Relaxed surfaces of PdGaO2 (R-3m)

Miller indices refer to the conventional cell with roughly a = 2.9 Å, c = 18.2 Å. A slab's termination, or an adsorbate's site, needn't be the most stable one. Unless it was free, the lattice is the bulk crystal's, which may come from another functional.

A (01-12) slab (6 Ga, 12 O and 6 Pd atoms), relaxed in r2SCAN:
24
Lattice="2.9282 0 0 0 6.3047 0 0 0 27.5798" pbc="T T F"
O 0 2.995 7.137
Ga 1.464 1.994 7.743
Pd 0 4.921 7.798
O 0 0.645 8.153
O 1.464 2.319 9.646
Ga 0 1.091 10.106
Pd 1.464 4.264 10.176
O 1.464 6.215 10.663
O 0 1.633 12.025
Ga 1.464 0.445 12.573
Pd 0 3.583 12.572
O 0 5.535 13.105
O 1.464 0.954 14.475
Pd 1.464 2.907 15.008
Ga 0 6.045 15.007
O 1.464 4.857 15.555
O 0 0.275 16.917
Pd 0 2.225 17.404
Ga 1.464 5.398 17.473
O 0 4.17 17.933
O 1.464 5.844 19.427
Pd 1.464 1.568 19.782
Ga 0 4.496 19.837
O 1.464 3.494 20.442
